Relaxed surfaces of Mn3B (P42/n)

Miller indices refer to the conventional cell with roughly a = 8.8 Å, c = 4.4 Å. A slab's termination, or an adsorbate's site, needn't be the most stable one. Unless it was free, the lattice is the bulk crystal's, which may come from another functional.

A (110) slab (16 B and 48 Mn atoms, net moment 33.4 μB), relaxed in r2SCAN:
64
Lattice="4.3147 0 0 0 12.3419 0 0 0 25.5197" pbc="T T F"
Mn 4.293 5.14 7.168
Mn 0.022 11.311 7.168
Mn 1.112 2.748 7.265
Mn 3.203 8.919 7.265
B 2.179 4.619 7.575
B 2.136 10.79 7.575
Mn 2.304 0.533 7.704
Mn 2.011 6.704 7.704
B 0.17 0.919 8.157
B 4.144 7.09 8.157
Mn 3.312 2.888 8.379
Mn 1.003 9.059 8.379
Mn 3.311 5.381 9.355
Mn 1.004 11.552 9.355
Mn 1.167 4.329 9.526
Mn 3.148 10.5 9.526
Mn 1.229 1.812 9.917
Mn 3.086 7.983 9.917
Mn 3.377 0.775 10.007
Mn 0.938 6.946 10.007
Mn 3.365 3.29 10.928
Mn 0.949 9.461 10.928
B 0.113 5.301 11.216
B 4.202 11.472 11.216
Mn 2.261 5.605 11.646
Mn 2.054 11.776 11.646
B 2.285 1.559 11.891
B 2.029 7.73 11.891
Mn 1.185 3.42 11.981
Mn 3.13 9.591 11.981
Mn 0.113 1.115 12.195
Mn 4.202 7.286 12.195
Mn 4.202 5.056 13.325
Mn 0.113 11.227 13.325
Mn 3.13 2.751 13.539
Mn 1.185 8.922 13.539
B 2.029 4.612 13.629
B 2.285 10.783 13.629
Mn 2.054 0.566 13.874
Mn 2.261 6.737 13.874
B 4.202 0.87 14.304
B 0.113 7.041 14.304
Mn 0.949 2.881 14.592
Mn 3.365 9.052 14.592
Mn 0.938 5.396 15.513
Mn 3.377 11.567 15.513
Mn 3.086 4.359 15.603
Mn 1.229 10.53 15.603
Mn 3.148 1.842 15.994
Mn 1.167 8.013 15.994
Mn 1.004 0.79 16.164
Mn 3.311 6.961 16.164
Mn 1.003 3.283 17.14
Mn 3.312 9.454 17.14
B 4.144 5.252 17.363
B 0.17 11.423 17.363
Mn 2.011 5.638 17.816
Mn 2.304 11.809 17.816
B 2.136 1.552 17.945
B 2.179 7.723 17.945
Mn 3.203 3.423 18.255
Mn 1.112 9.594 18.255
Mn 0.022 1.031 18.352
Mn 4.293 7.202 18.352

A (100) slab (16 B and 48 Mn atoms, net moment 20.9 μB), relaxed in r2SCAN:
64
Lattice="4.3147 0 0 0 8.7271 0 0 0 30.9329" pbc="T T F"
Mn 0.009 3.416 7.1
B 2.153 3.915 7.388
Mn 3.049 7.51 7.466
Mn 2.325 1.832 7.811
Mn 0.964 5.803 7.762
Mn 0.85 8.449 8.064
B 0.165 1.726 8.511
Mn 3.158 5.173 8.605
Mn 1.211 3.559 9.266
B 4.172 7.021 9.422
Mn 3.329 0.311 9.713
Mn 1.994 6.943 9.907
Mn 3.384 2.923 10.11
Mn 1.221 1.137 10.367
B 2.269 4.837 10.587
Mn 0.107 5.347 10.718
Mn 0.109 7.731 11.496
B 2.271 8.26 11.591
Mn 1.222 3.216 11.847
Mn 3.374 1.424 12.16
Mn 2.037 6.152 12.271
Mn 3.341 4.038 12.49
B 4.18 6.05 12.812
Mn 1.19 0.801 12.973
Mn 3.104 7.918 13.606
B 0.119 2.673 13.749
Mn 0.953 4.685 14.082
Mn 2.265 2.578 14.287
Mn 0.917 7.29 14.426
Mn 3.08 5.506 14.719
B 2.017 0.464 14.975
Mn 4.183 0.999 15.07
Mn 4.183 3.365 15.863
B 2.017 3.899 15.958
Mn 3.08 7.584 16.214
Mn 0.917 5.801 16.507
Mn 2.265 1.785 16.646
Mn 0.953 8.406 16.851
B 0.119 1.69 17.184
Mn 3.104 5.172 17.327
Mn 1.19 3.562 17.96
B 4.18 7.04 18.121
Mn 3.341 0.326 18.443
Mn 2.037 6.939 18.662
Mn 3.374 2.94 18.773
Mn 1.222 1.148 19.086
B 2.271 4.831 19.342
Mn 0.109 5.359 19.437
Mn 0.107 7.744 20.215
B 2.269 8.254 20.346
Mn 1.221 3.226 20.566
Mn 3.384 1.441 20.823
Mn 1.994 6.147 21.026
Mn 3.329 4.053 21.219
B 4.172 6.07 21.51
Mn 1.211 0.805 21.667
Mn 3.158 7.917 22.327
B 0.165 2.638 22.422
Mn 0.85 4.642 22.869
Mn 2.325 2.531 23.122
Mn 0.964 7.287 23.171
B 2.153 0.449 23.545
Mn 3.049 5.58 23.467
Mn 0.009 0.947 23.833

A (001) slab (24 B and 72 Mn atoms, net moment 49.3 μB), relaxed in r2SCAN:
96
Lattice="8.7271 0 0 0 8.7271 0 0 0 27.4699" pbc="T T F"
Mn 0.988 1.797 7.094
Mn 3.376 2.566 7.094
B 2.619 0.485 7.466
B 1.745 3.878 7.466
Mn 4.772 0.681 7.954
Mn 8.318 3.683 7.954
Mn 7.34 1.132 8.135
Mn 5.751 3.232 8.135
Mn 3.586 4.854 8.234
Mn 0.777 8.236 8.234
Mn 1.07 5.736 8.443
Mn 3.293 7.355 8.443
B 0.506 1.659 9.307
B 3.858 2.704 9.307
Mn 6.868 5.381 9.375
Mn 6.222 7.709 9.375
Mn 2.612 1.003 9.55
Mn 1.752 3.36 9.55
B 4.791 6.104 9.617
B 8.3 6.986 9.617
Mn 5.494 1.411 10.264
Mn 7.596 2.952 10.264
Mn 7.995 0.317 10.36
Mn 5.096 4.047 10.36
Mn 0.321 5.181 10.643
Mn 2.914 5.496 10.633
Mn 1.449 7.594 10.633
Mn 4.042 7.909 10.643
Mn 1 1.786 11.485
Mn 3.363 2.578 11.485
B 7.044 4.833 11.466
B 6.046 8.258 11.466
B 2.678 0.444 11.731
B 1.686 3.92 11.731
Mn 5.354 6.125 11.713
Mn 7.737 6.965 11.713
Mn 4.685 0.807 12.521
Mn 7.289 1.144 12.469
Mn 5.802 3.219 12.469
Mn 8.406 3.557 12.521
Mn 3.548 4.685 12.798
Mn 1.144 5.808 12.817
Mn 3.219 7.282 12.817
Mn 0.816 8.406 12.798
B 0.452 1.685 13.6
B 3.911 2.678 13.6
Mn 6.96 5.363 13.613
Mn 6.131 7.728 13.613
Mn 2.596 0.999 13.857
Mn 1.767 3.364 13.857
B 4.816 6.049 13.87
B 8.275 7.042 13.87
Mn 7.911 0.321 14.672
Mn 5.508 1.445 14.653
Mn 7.583 2.919 14.653
Mn 5.18 4.042 14.672
Mn 0.321 5.17 14.949
Mn 4.042 7.92 14.949
Mn 2.925 5.508 15.001
Mn 1.438 7.583 15.001
B 7.041 4.807 15.739
B 6.049 8.283 15.739
Mn 0.99 1.762 15.757
Mn 3.373 2.602 15.757
B 2.681 0.469 16.004
B 1.683 3.894 16.004
Mn 5.364 6.15 15.985
Mn 7.727 6.941 15.985
Mn 4.685 0.818 16.827
Mn 7.278 1.133 16.837
Mn 5.813 3.231 16.837
Mn 8.406 3.546 16.827
Mn 3.631 4.68 17.11
Mn 0.732 8.41 17.11
Mn 1.131 5.775 17.206
Mn 3.233 7.316 17.206
B 0.427 1.741 17.853
B 3.936 2.623 17.853
Mn 6.975 5.367 17.92
Mn 6.115 7.724 17.92
Mn 2.505 1.018 18.095
Mn 1.859 3.346 18.095
B 4.869 6.023 18.163
B 8.222 7.068 18.163
Mn 5.434 1.372 19.027
Mn 7.657 2.991 19.027
Mn 7.95 0.491 19.236
Mn 5.141 3.873 19.236
Mn 2.976 5.495 19.335
Mn 1.387 7.595 19.335
Mn 0.409 5.044 19.516
Mn 3.955 8.046 19.516
B 6.982 4.849 20.004
B 6.108 8.242 20.004
Mn 5.351 6.161 20.376
Mn 7.739 6.93 20.376

A (120) slab (24 B and 72 Mn atoms, net moment 40.4 μB), relaxed in r2SCAN:
96
Lattice="4.3147 0 0 0 19.5143 0 0 0 25.7606" pbc="T T F"
Mn 3.521 13.745 7.008
Mn 1.017 5.78 7.624
Mn 1.293 0.307 7.733
Mn 1.157 3.05 7.715
B 0.038 11.966 7.82
Mn 4.248 17.537 7.772
Mn 3.212 4.73 7.926
B 2.045 9.394 7.911
Mn 1.989 15.799 7.858
Mn 4.255 9.821 7.991
Mn 2.197 11.528 7.997
Mn 3.164 7.437 8.104
B 2.168 17.849 8.329
Mn 3.358 2.113 8.424
B 4.146 15.392 8.36
Mn 0.978 13.609 8.85
Mn 1.037 7.892 9.076
B 4.23 6.13 9.642
Mn 3.315 19.345 9.579
B 2.261 3.569 9.725
Mn 3.093 14.022 9.812
Mn 2.308 9.856 9.9
Mn 4.231 11.583 9.886
Mn 3.099 16.701 9.938
Mn 1.18 1.529 10.037
Mn 2.101 5.76 10.031
Mn 1.105 18.373 10.025
Mn 0.121 3.997 10.064
B 2.046 12.018 10.185
B 0.164 9.51 10.295
Mn 0.912 15.744 10.391
Mn 3.4 7.738 10.815
Mn 3.308 2.037 11.02
B 0.07 0.238 11.539
Mn 0.942 13.486 11.541
Mn 1.269 8.19 11.746
B 1.985 17.229 11.717
Mn 2.059 4.008 11.81
Mn 0.152 5.773 11.818
Mn 1.23 10.84 11.855
Mn 3.13 12.56 11.989
Mn 4.156 17.646 12.03
Mn 2.22 19.405 11.965
B 2.324 6.206 12.121
Mn 3.074 15.215 12.092
B 4.203 3.676 12.224
Mn 3.421 9.914 12.292
Mn 0.94 1.885 12.72
Mn 0.94 15.678 13.041
Mn 3.421 7.649 13.469
B 4.203 13.887 13.537
B 2.324 11.357 13.64
Mn 3.074 2.348 13.668
Mn 4.156 19.431 13.731
Mn 3.13 5.002 13.771
Mn 2.22 17.672 13.796
Mn 1.23 6.723 13.906
Mn 0.152 11.79 13.943
B 1.985 0.334 14.043
Mn 1.269 9.373 14.014
Mn 2.059 13.554 13.95
Mn 0.942 4.077 14.22
B 0.07 17.325 14.222
Mn 3.308 15.526 14.74
Mn 3.4 9.825 14.946
Mn 0.912 1.818 15.369
B 0.164 8.053 15.466
B 2.046 5.545 15.576
Mn 2.101 11.802 15.73
Mn 0.121 13.566 15.697
Mn 1.18 16.034 15.723
Mn 1.105 18.704 15.736
Mn 3.099 0.862 15.823
Mn 3.093 3.541 15.949
Mn 4.231 5.98 15.875
Mn 2.308 7.707 15.861
B 2.261 13.994 16.036
B 4.23 11.433 16.118
Mn 3.315 17.732 16.182
Mn 1.037 9.671 16.685
Mn 0.978 3.954 16.91
Mn 3.358 15.45 17.337
B 4.146 2.171 17.401
B 2.168 19.228 17.431
Mn 3.164 10.126 17.657
Mn 2.197 6.035 17.764
Mn 4.255 7.742 17.77
B 2.045 8.169 17.849
Mn 3.212 12.833 17.835
Mn 1.989 1.764 17.903
B 0.038 5.596 17.941
Mn 4.248 0.026 17.989
Mn 1.157 14.513 18.046
Mn 1.293 17.255 18.028
Mn 1.017 11.783 18.137
Mn 3.521 3.818 18.753

A (101) slab (24 B and 72 Mn atoms, net moment 45.9 μB), relaxed in r2SCAN:
96
Lattice="8.7271 0 0 0 9.7354 0 0 0 25.4912" pbc="T T F"
Mn 1.287 2.622 7.066
Mn 1.85 0.064 7.346
Mn 3.804 1.651 7.327
B 6.123 5.443 7.314
Mn 5.347 7.612 7.291
Mn 7.965 6.809 7.493
Mn 7.805 4.164 7.68
Mn 3.903 5.41 7.749
B 3.926 9.207 7.877
Mn 8.22 0.684 8.127
Mn 5.464 3.537 8.111
Mn 1.385 5.185 8.271
B 0.46 8.438 8.324
Mn 2.518 7.641 8.36
Mn 5.738 0.511 8.532
B 7.036 2.389 8.884
B 1.646 1.413 9.051
Mn 3 3.254 9.189
Mn 0.343 2.99 9.381
Mn 6.097 5.932 9.366
Mn 7.255 8.314 9.489
B 8.245 5.19 9.582
Mn 4.69 8.078 9.581
Mn 3.366 0.397 9.753
Mn 0.718 6.904 9.842
B 4.872 4.258 10.027
Mn 5.219 2.136 10.16
Mn 3.262 5.871 10.237
Mn 0.987 9.37 10.151
Mn 6.991 3.803 10.503
B 2.698 8.102 10.481
Mn 7.621 1.138 10.611
Mn 1.164 4.534 10.987
B 6.04 7.402 11.13
Mn 1.786 1.908 11.171
Mn 5.519 9.574 11.296
Mn 3.566 3.559 11.541
Mn 7.719 6.099 11.502
B 3.913 1.412 11.704
Mn 7.916 8.557 11.766
Mn 5.365 5.362 11.852
Mn 4.045 7.432 11.989
B 0.44 0.527 12.138
Mn 1.436 7.12 12.102
Mn 2.582 9.529 12.216
Mn 8.407 2.674 12.265
Mn 5.813 2.373 12.463
B 7.041 4.294 12.67
B 1.686 3.355 12.821
Mn 2.914 5.276 13.028
Mn 0.32 4.975 13.226
Mn 6.145 7.856 13.275
Mn 7.291 0.529 13.39
B 8.287 7.122 13.354
Mn 4.682 0.217 13.502
Mn 3.362 2.287 13.64
Mn 0.811 8.828 13.725
B 4.814 6.237 13.787
Mn 5.161 4.09 13.95
Mn 1.008 1.55 13.989
Mn 3.208 7.81 14.195
Mn 6.941 5.741 14.32
B 2.687 0.247 14.361
Mn 7.563 3.115 14.505
Mn 1.106 6.511 14.881
Mn 1.736 3.846 14.988
B 6.029 9.283 15.01
Mn 5.465 1.778 15.254
Mn 3.508 5.513 15.331
Mn 7.74 8.015 15.341
B 3.855 3.391 15.464
Mn 8.009 0.745 15.649
Mn 5.362 7.252 15.738
B 0.482 2.459 15.909
Mn 4.037 9.307 15.91
Mn 1.472 9.07 16.002
Mn 2.63 1.717 16.125
Mn 8.384 4.659 16.11
Mn 5.727 4.395 16.302
B 7.081 6.236 16.441
B 1.691 5.26 16.608
Mn 2.989 7.138 16.959
Mn 6.209 0.008 17.131
Mn 7.342 2.464 17.22
B 8.267 8.947 17.167
Mn 3.263 4.112 17.38
Mn 0.507 6.965 17.364
B 4.801 8.178 17.614
Mn 4.824 2.239 17.742
Mn 0.922 3.486 17.811
Mn 0.762 0.84 17.998
Mn 6.877 7.585 18.146
Mn 3.38 0.037 18.2
B 2.604 2.206 18.177
Mn 4.923 5.998 18.164
Mn 7.44 5.027 18.426
